Relaxed structures: I4/mmm MoSi2(001) on I41md NbP(001)

1 cell of MoSi2(001) on 1 of NbP(001), with [010] along [010]; the film is strained by +4.3% and +4.3% in the plane and −0.6% along its normal. The learned potential PET-MAD placed the film on the substrate, for up to three pairs of terminations. DFT then relaxed up to 6 Å on each side of the interface, with the rest of the substrate held and the rest of the film rigid, and the same atoms of each slab alone.

The strained slab of I4/mmm MoSi2(001) alone (3 Mo and 6 Si atoms), relaxed in r2SCAN+rVV10:
9
Lattice="3.3343 0 0 0 3.3343 0 0 0 23.04" pbc="T T F"
Si 3.322 1.675 6.551
Mo 1.655 0.008 7.687
Si 3.322 1.675 8.975
Si 1.655 0.008 10.236
Mo 3.322 1.675 11.524
Si 1.655 0.008 12.785
Si 3.323 1.675 14.059
Mo 1.656 0.006 15.332
Si 3.325 1.671 16.503
